Relaxed structures from a DFT study of the reaction O-H* + AlMe3 → O-AlMe2* + CH4 (first ligand exchange) on amorphous Ta2O5 with 4.7 OH per nm²

They can include metastable forms and reference structures, such as a clean host or a free molecule. Learned potentials proposed many of the starting structures, and made any amorphous part.

A slab (AlC2H17O66Ta24), relaxed in r2SCAN+rVV10 with the first 49 atoms held:
110
Lattice="11.1278 0 0 -0.443 11.4116 0 0 0 27.5" pbc="T T F"
H 3.724 9.519 6
H 2.882 7.387 6.176
O 2.842 9.295 6.318
O 2.924 6.495 6.567
H 0.595 9.244 6.573
H 1.854 0.684 7.546
O 0.745 9.534 7.479
H 6.773 5.905 7.679
O 9.882 7.999 7.74
O 7.698 6.181 7.752
O 4.599 10.292 7.785
O 2.536 0.328 8.125
O 4.84 5.154 8.054
Ta 2.679 9.712 8.248
Ta 3.183 6.081 8.387
O 7.596 0.341 8.471
O 9.711 10.951 8.577
H 5.228 4.592 8.747
O 1.61 5.16 8.701
O 10.525 2.332 8.774
O 10.202 5.142 8.752
Ta 9.133 6.652 8.841
O 3.209 7.957 8.753
Ta 5.841 0.005 9.033
O 1.934 2.64 8.963
Ta 10.502 9.309 9.037
O 4.866 1.625 9.154
Ta 9.224 1.087 9.33
Ta 0.372 3.85 9.551
O 7.918 2.576 9.663
O 1.227 9.526 9.707
Ta 3.028 1.444 9.814
O 8.508 8.423 9.819
O 3.427 10.754 9.916
O -0.254 7.551 10.128
O 3.652 5.792 10.381
O 8.093 5.994 10.474
O 5.946 4.169 10.618
O 5.814 10.594 10.649
Ta 7.89 4.029 10.814
O 9.86 3.814 10.904
O 9.649 0.663 11.041
O 5.704 8.032 10.97
O 10.435 9.963 11.014
O 1.763 1.004 11.234
O 3.557 2.826 11.165
O 1.224 3.877 11.188
Ta 7.494 7.897 11.373
O 2.809 8.551 11.393
Ta 4.33 4.619 11.557
Ta 0.791 8.422 11.56
Ta 4.371 9.51 11.583
Ta -0.223 11.405 12.223
O 1.241 6.779 12.435
O -0.036 2.03 12.531
O 7.704 9.395 12.466
O 8.005 3.519 12.586
O 3.786 11.129 12.555
Ta 1.949 2.719 12.709
O 10.198 8.081 12.721
O 0.993 9.991 12.716
O 5.355 5.575 12.865
Ta 10.049 3.583 12.975
O 2.929 4.584 12.972
O 9.966 5.422 12.984
O 7.679 6.813 12.997
O 4.872 8.916 13.344
O 3.593 2.242 13.626
O 9.689 11.103 13.69
O 1.603 0.888 13.79
O 0.791 3.913 13.84
Ta 1.764 5.846 14.047
Ta 3.444 0.374 14.09
Ta 9.639 6.992 14.091
Ta 8.186 10.142 14.18
O 6.674 11.251 14.233
Ta 6.513 5.883 14.32
O 3.09 7.114 14.315
O 9.412 3.062 14.718
O 0.142 6.664 14.916
O 8.63 8.449 14.956
O 2.787 9.988 14.952
O 6.276 4.16 15.062
O 8.315 5.596 15.122
Ta 4.057 8.645 15.062
O 4.706 0.742 15.512
O 5.687 7.04 15.503
Ta 7.963 3.586 15.789
O 2.254 5.286 15.883
O 5.32 9.685 16.015
Ta 6.412 0.129 16.075
O 7.277 1.914 16.162
O 7.987 10.698 16.173
H 1.706 4.69 16.4
H 2.972 6.9 16.684
O 3.599 7.639 16.862
H 8.288 10.122 16.881
H 4.503 4.381 17.077
Al 5.213 6.868 17.332
O 8.485 4.098 17.53
C 4.94 5.008 17.856
H 6.965 8.665 17.872
O 6.381 0.041 17.978
H 5.859 4.526 18.204
H 8.319 3.581 18.323
C 6.305 8.031 18.469
H 5.96 10.657 18.517
H 4.251 4.984 18.71
H 5.655 8.681 19.067
H 6.927 7.473 19.174
